Relaxed surfaces of La2InGe2 (P4/mbm)

Miller indices refer to the conventional cell with roughly a = 7.7 Å, c = 4.4 Å. A slab's termination, or an adsorbate's site, needn't be the most stable one. Unless it was free, the lattice is the bulk crystal's, which may come from another functional.

A (110) slab (12 Ge, 6 In and 12 La atoms), relaxed in r2SCAN:
30
Lattice="4.4456 0 0 0 10.9287 0 0 0 32.033" pbc="T T F"
In 2.223 10.811 8.173
La 0 2.455 8.608
Ge 2.223 8.25 9.388
Ge 2.223 3.969 10.199
La 0 6.305 10.422
Ge 2.223 1.494 10.604
La 0 10.121 10.718
Ge 2.223 8.189 11.914
La 0 2.834 12.487
In 2.223 5.532 13.191
In 2.223 0.049 13.343
La 0 8.214 14.086
Ge 2.223 2.755 14.735
La 0 0.807 16.016
La 0 4.726 16.016
Ge 2.223 6.948 16.016
Ge 2.223 9.502 16.016
Ge 2.223 2.755 17.298
La 0 8.214 17.947
In 2.223 0.049 18.69
In 2.223 5.532 18.842
La 0 2.834 19.546
Ge 2.223 8.189 20.119
La 0 10.121 21.315
Ge 2.223 1.494 21.429
La 0 6.305 21.611
Ge 2.223 3.969 21.834
Ge 2.223 8.25 22.645
La 0 2.455 23.425
In 2.223 10.811 23.86

A (110) slab (12 Ge, 6 In and 12 La atoms), relaxed in r2SCAN with the first 12 atoms held:
30
Lattice="4.4456 0 0 0 10.9287 0 0 0 31.3139" pbc="T T F"
Ge 2.223 8.196 12.565
La 0 2.732 13.284
In 2.223 0 14.039
In 2.223 5.464 14.039
La 0 8.196 14.794
Ge 2.223 2.732 15.513
La 0 0.755 16.771
La 0 4.71 16.771
Ge 2.223 6.938 16.771
Ge 2.223 9.455 16.771
Ge 2.223 2.732 18.03
La 0 8.196 18.749
La 0 8.196 7.958
In 2.223 5.555 8.619
In 2.223 10.838 8.619
La 0 2.732 9.238
Ge 2.223 8.196 10.02
Ge 2.223 1.468 11.129
Ge 2.223 3.997 11.129
La 0 6.228 11.403
La 0 10.165 11.403
In 2.223 0.007 19.596
In 2.223 5.457 19.596
La 0 2.732 20.28
Ge 2.223 8.196 20.945
Ge 2.223 1.46 22.078
Ge 2.223 4.005 22.078
La 0 6.197 22.418
La 0 10.196 22.418
Ge 2.223 8.196 23.403

A (100) slab (16 Ge, 8 In and 16 La atoms), relaxed in r2SCAN:
40
Lattice="4.4456 0 0 0 15.4554 0 0 0 31.0954" pbc="T T F"
In 2.223 15.157 8.134
Ge 2.223 4.472 8.999
Ge 2.223 12.396 8.962
La 0 2.378 9.118
La 0 10.356 9.251
La 0 6.23 10.258
La 0 14.002 10.48
Ge 2.223 8.662 10.719
Ge 2.223 0.907 10.905
In 2.223 3.82 11.648
In 2.223 11.556 11.69
Ge 2.223 6.878 12.555
Ge 2.223 14.589 12.717
La 0 9.13 13.043
La 0 1.402 13.135
La 0 5.283 14.165
La 0 12.979 14.21
Ge 2.223 2.992 14.646
Ge 2.223 10.693 14.637
In 2.223 7.751 15.493
In 2.223 15.432 15.603
Ge 2.223 4.736 16.45
Ge 2.223 12.49 16.458
La 0 2.444 16.93
La 0 10.204 16.885
La 0 6.325 17.96
La 0 14.053 18.053
Ge 2.223 8.594 18.378
Ge 2.223 0.85 18.541
In 2.223 3.908 19.448
In 2.223 11.627 19.406
Ge 2.223 6.82 20.191
Ge 2.223 14.521 20.376
La 0 9.181 20.616
La 0 1.497 20.837
La 0 12.827 21.845
La 0 5.349 21.977
Ge 2.223 3.256 22.097
Ge 2.223 10.787 22.133
In 2.223 8.026 22.961

A (210) slab (24 Ge, 12 In and 24 La atoms), relaxed in r2SCAN:
60
Lattice="4.4456 0 0 0 34.5594 0 0 0 26.0078" pbc="T T F"
In 2.223 32.796 8.04
Ge 2.223 29.931 8.429
Ge 2.223 25.439 8.474
Ge 2.223 8.053 8.625
Ge 2.223 12.517 8.621
La 0 27.643 8.719
La 0 10.253 8.895
La 0 0.695 9.373
La 0 18.273 9.482
La 0 23.611 9.543
La 0 6.176 9.596
In 2.223 3.364 9.737
In 2.223 20.811 9.798
La 0 14.018 10.174
La 0 31.246 10.225
Ge 2.223 16.349 10.534
Ge 2.223 29.047 10.807
Ge 2.223 33.432 10.843
Ge 2.223 11.71 10.938
In 2.223 26.034 11.113
In 2.223 8.714 11.257
Ge 2.223 1.231 11.61
Ge 2.223 18.628 11.659
Ge 2.223 5.444 11.776
Ge 2.223 22.905 11.763
La 0 3.237 12.542
La 0 20.679 12.54
La 0 28.276 12.886
La 0 10.999 13.035
In 2.223 13.824 13.004
La 0 16.649 12.973
In 2.223 31.103 13.004
La 0 33.931 13.122
La 0 6.968 13.468
La 0 24.41 13.466
Ge 2.223 4.742 14.245
Ge 2.223 22.203 14.232
Ge 2.223 9.019 14.349
Ge 2.223 26.417 14.397
In 2.223 18.934 14.75
In 2.223 1.614 14.895
Ge 2.223 15.937 15.069
Ge 2.223 28.775 15.165
Ge 2.223 33.16 15.201
Ge 2.223 11.299 15.474
La 0 13.629 15.834
La 0 30.961 15.783
In 2.223 6.837 16.21
In 2.223 24.284 16.27
La 0 21.472 16.412
La 0 4.036 16.465
La 0 9.375 16.525
La 0 26.953 16.635
La 0 17.394 17.113
La 0 0.004 17.289
Ge 2.223 15.13 17.387
Ge 2.223 19.595 17.383
Ge 2.223 2.209 17.534
Ge 2.223 32.276 17.579
In 2.223 29.411 17.967

A (201) slab (16 Ge, 8 In and 16 La atoms), relaxed in r2SCAN:
40
Lattice="7.7277 0 0 0 11.7801 0 0 0 25.7322" pbc="T T F"
Ge 6.759 3.003 7.976
Ge 4.833 8.893 7.976
La 5.292 5.732 8.117
La 6.3 11.622 8.117
In 3.934 2.384 8.445
In 7.657 8.274 8.445
La 1.383 4.968 8.88
La 2.481 10.858 8.88
Ge 0.852 1.768 9.196
Ge 3.012 7.658 9.196
Ge 4.709 0.588 10.671
Ge 6.882 6.478 10.671
La 6.343 3.276 11.089
La 5.249 9.166 11.089
In 3.853 5.844 11.313
In 0.011 11.734 11.313
La 2.474 2.556 11.825
La 1.39 8.446 11.825
Ge 0.923 5.283 11.996
Ge 2.941 11.173 11.996
Ge 4.787 3.89 13.736
Ge 6.805 9.78 13.736
La 5.254 0.727 13.907
La 6.337 6.617 13.907
In 7.717 3.329 14.419
In 3.875 9.219 14.419
La 1.385 0.006 14.643
La 2.479 5.896 14.643
Ge 3.018 2.695 15.061
Ge 0.845 8.585 15.061
Ge 6.876 1.515 16.536
Ge 4.716 7.405 16.536
La 5.247 4.205 16.852
La 6.345 10.095 16.852
In 3.793 0.899 17.287
In 0.071 6.789 17.287
La 1.428 3.441 17.616
La 2.436 9.331 17.616
Ge 0.969 0.28 17.756
Ge 2.895 6.17 17.756

A (310) slab (20 Ge, 10 In and 20 La atoms), relaxed in r2SCAN:
50
Lattice="4.4456 0 0 0 24.4372 0 0 0 26.733" pbc="T T F"
La 0 14.726 8.062
La 0 10.399 8.177
Ge 2.223 21.8 8.248
Ge 2.223 8.363 8.468
In 2.223 4.728 8.648
Ge 2.223 1.781 8.691
La 0 23.947 8.74
Ge 2.223 12.626 8.788
In 2.223 17.155 8.81
La 0 19.884 9.071
La 0 7.009 10.196
Ge 2.223 14.706 10.246
La 0 2.921 10.601
In 2.223 9.807 10.825
Ge 2.223 0.648 10.954
In 2.223 22.039 10.966
Ge 2.223 18.881 11.158
La 0 12.621 11.314
La 0 16.58 11.517
Ge 2.223 4.992 11.553
Ge 2.223 7.285 12.605
La 0 24.091 12.927
La 0 20.094 13.124
Ge 2.223 11.554 13.26
In 2.223 2.444 13.367
In 2.223 14.662 13.367
Ge 2.223 17.77 13.473
La 0 9.231 13.609
La 0 5.233 13.806
Ge 2.223 22.04 14.128
La 0 12.745 15.216
Ge 2.223 24.333 15.18
La 0 16.704 15.419
Ge 2.223 10.444 15.575
Ge 2.223 4.239 15.779
In 2.223 7.285 15.767
In 2.223 19.518 15.908
La 0 1.966 16.132
Ge 2.223 14.619 16.487
La 0 22.316 16.537
La 0 9.441 17.662
In 2.223 12.169 17.923
Ge 2.223 16.698 17.945
Ge 2.223 3.106 18.042
La 0 5.378 17.993
In 2.223 0.16 18.085
Ge 2.223 20.962 18.265
Ge 2.223 7.525 18.485
La 0 18.925 18.556
La 0 14.598 18.671

A (211) slab (32 Ge, 16 In and 32 La atoms), relaxed in r2SCAN:
80
Lattice="11.7983 0 0 5.0253 16.494 0 0 0 26.5539" pbc="T T F"
In 0.868 1.424 8.103
La 7.661 6.698 8.85
La 16.012 14.776 8.829
Ge 5.101 4.889 8.871
Ge 12.966 6.821 8.939
Ge 13.434 13.124 8.878
Ge 9.574 15.182 8.931
La 4.184 1.871 8.996
La 12.637 10.06 9.085
In 7.418 3.245 9.16
In 4.102 11.32 9.186
La 10.998 4.309 9.265
La 7.496 12.605 9.39
Ge 10.595 7.435 9.514
Ge 7.148 15.702 9.477
Ge 10.198 1.245 9.597
Ge 6.683 9.565 9.646
La 4.059 7.764 9.681
La 12.474 16.057 9.653
In 10.822 12.808 9.871
In 2.509 4.58 10.193
La 9.409 9.785 11.362
La 1.017 1.487 11.534
Ge 6.241 1.756 11.463
Ge 6.76 7.905 11.526
Ge 14.654 9.952 11.524
Ge 15.183 16.122 11.517
In 9.288 6.145 11.819
La 5.834 4.953 11.898
La 14.226 13.153 11.862
La 12.66 7.435 12.023
In 5.824 14.409 11.957
La 9.232 15.703 12.02
Ge 3.907 2.399 12.164
Ge 12.302 10.611 12.199
Ge 11.821 4.397 12.31
Ge 8.395 12.675 12.346
La 9.134 2.61 12.403
La 5.739 10.849 12.474
In 12.579 15.943 13.243
In 4.208 7.725 13.311
La 11.048 12.82 14.08
Ge 11.739 2.778 14.244
La 2.628 4.565 14.151
Ge 8.393 10.993 14.208
Ge 7.855 4.776 14.39
Ge 4.485 13.058 14.355
La 7.556 7.966 14.534
La 15.925 16.233 14.531
In 10.963 9.26 14.597
In 2.474 1.029 14.735
La 5.928 2.221 14.656
La 14.359 10.515 14.692
La 10.745 5.687 15.02
Ge 13.403 7.547 15.037
Ge 13.932 13.717 15.03
Ge 10.028 15.764 15.028
Ge 5.521 5.419 15.091
La 7.378 13.883 15.192
In 9.253 2.594 16.361
In 5.965 10.86 16.683
La 4.314 7.611 16.901
Ge 10.105 14.103 16.908
La 12.728 15.904 16.873
Ge 13.362 5.93 16.957
Ge 6.192 16.233 17.04
Ge 9.639 7.966 17.077
La 9.292 11.063 17.164
La 12.562 2.866 17.288
In 4.344 3.93 17.394
In 12.686 12.349 17.368
La 4.15 13.608 17.469
Ge 10.594 0.353 17.615
La 7.578 5.304 17.558
Ge 7.213 8.487 17.623
La 4.101 0.477 17.704
Ge 6.661 2.285 17.683
La 12.574 8.893 17.725
Ge 3.353 10.544 17.676
In 10.894 5.751 18.451

A (301) slab (40 Ge, 20 In and 40 La atoms), relaxed in r2SCAN:
100
Lattice="15.4554 0 0 0 15.4139 0 0 0 26.784" pbc="T T F"
In 0.221 1.535 8.065
La 13.092 14.512 8.052
La 5.131 14.399 8.16
Ge 14.499 11.829 8.393
Ge 6.789 11.927 8.373
Ge 2.986 1.139 8.681
Ge 10.951 1.095 8.755
In 3.909 11.31 8.946
La 1.41 13.85 8.942
La 9.193 13.97 8.944
In 11.658 11.4 8.995
La 6.299 8.847 9.05
La 14.031 8.812 9.078
Ge 4.811 6.182 9.46
Ge 12.565 6.189 9.497
Ge 0.846 10.853 9.848
Ge 8.585 10.885 9.784
La 5.116 3.113 9.991
La 12.991 3.1 9.989
La 2.47 8.22 10.008
La 10.203 8.23 10.031
In 7.595 5.746 10.1
In 15.383 5.752 10.139
Ge 6.822 0.404 10.241
Ge 14.56 0.317 10.462
La 9.153 2.544 10.869
Ge 10.788 5.192 10.942
Ge 3.007 5.229 10.951
La 1.415 2.578 11.085
In 3.826 15.346 11.119
In 11.649 15.335 11.126
La 6.339 12.734 11.357
La 14.098 12.681 11.39
Ge 4.731 10.025 11.469
Ge 12.432 10.031 11.457
Ge 8.561 14.927 11.861
Ge 0.891 14.869 11.975
In 7.699 9.564 12.226
La 2.486 12.179 12.21
La 10.184 12.194 12.219
In 0.02 9.504 12.251
Ge 6.831 4.273 12.517
La 5.229 7.005 12.464
La 12.975 7.014 12.526
Ge 14.574 4.295 12.645
Ge 2.964 9.134 13.019
Ge 10.687 9.144 13.025
La 9.109 6.423 13.321
La 6.316 1.23 13.353
In 3.864 3.833 13.392
In 11.592 3.833 13.392
La 1.412 6.435 13.431
La 14.074 1.242 13.463
Ge 4.763 13.945 13.765
Ge 12.496 13.936 13.759
Ge 8.609 3.371 14.139
La 2.499 0.66 14.32
La 10.208 0.651 14.258
Ge 0.897 3.392 14.267
In 7.707 13.575 14.533
La 5.242 10.9 14.574
La 12.999 10.885 14.565
In 0.028 13.515 14.558
Ge 6.836 8.21 14.809
Ge 14.622 8.153 14.923
Ge 10.751 13.048 15.327
Ge 2.997 13.054 15.315
La 1.389 10.346 15.427
La 9.085 10.398 15.394
La 6.313 5.088 15.699
In 3.902 7.733 15.665
In 11.534 7.745 15.658
Ge 4.72 2.436 15.833
Ge 12.395 2.473 15.842
La 14.03 5.121 15.915
Ge 8.623 7.349 16.322
Ge 0.906 7.261 16.543
In 7.801 1.914 16.645
In 0.132 1.919 16.684
La 2.612 4.552 16.793
La 10.192 4.566 16.795
La 12.981 14.849 16.753
La 5.258 14.859 16.776
Ge 6.882 12.226 16.936
Ge 14.599 12.194 17
Ge 2.916 1.483 17.324
Ge 10.619 1.477 17.287
La 1.429 14.233 17.734
La 9.152 14.267 17.706
La 13.99 9.109 17.84
La 6.318 9.229 17.842
In 11.525 11.679 17.789
In 3.818 11.77 17.838
Ge 12.232 6.57 18.029
Ge 4.742 6.527 18.103
Ge 0.939 11.152 18.411
Ge 8.684 11.25 18.391
La 2.597 8.68 18.624
In 7.506 6.131 18.719
La 10.091 8.567 18.732

A (221) slab (20 Ge, 10 In and 20 La atoms), relaxed in r2SCAN with the first 19 atoms held:
50
Lattice="10.9287 0 0 5.4643 10.4361 0 0 0 26.7273" pbc="T T F"
In 5.464 2.82 11.403
In 10.929 2.82 11.403
Ge 12.402 8.038 11.403
Ge 14.919 8.038 11.403
La 2.732 5.109 11.924
Ge 8.196 7.379 12.475
La 6.219 9.932 12.567
La 10.174 9.932 12.567
Ge 2.732 2.049 12.659
La 8.196 4.319 13.21
Ge 6.938 1.39 13.731
Ge 9.455 1.39 13.731
In 5.464 6.608 13.731
In 10.929 6.608 13.731
La 13.661 8.897 14.252
Ge 2.732 0.731 14.803
La 4.71 3.283 14.895
La 11.683 3.283 14.895
Ge 13.661 5.836 14.987
Ge 13.661 10.284 7.997
La 6.266 2.327 8.068
La 10.127 2.327 8.068
Ge 8.196 4.652 8.062
La 13.661 7.215 8.585
Ge 3.981 4.151 9.098
Ge 12.411 4.151 9.098
In 5.308 9.421 9.065
In 11.085 9.421 9.065
La 2.732 1.263 9.66
La 6.263 6.176 10.118
La 10.13 6.176 10.118
Ge 8.196 3.532 10.255
Ge 8.196 8.67 10.338
La 8.196 0.544 11
La 8.196 8.074 15.44
Ge 6.915 5.147 16.121
Ge 9.478 5.147 16.121
In 5.525 0.066 16.314
In 10.868 0.066 16.314
La 8.196 2.165 16.625
Ge 2.732 4.575 17.216
La 4.678 7.183 17.194
La 11.715 7.183 17.194
Ge 13.661 9.601 17.273
La 2.732 1.388 17.857
Ge 6.95 8.973 18.237
Ge 9.443 8.973 18.237
In 5.432 3.943 18.301
In 10.961 3.943 18.301
La 8.196 6.185 18.772
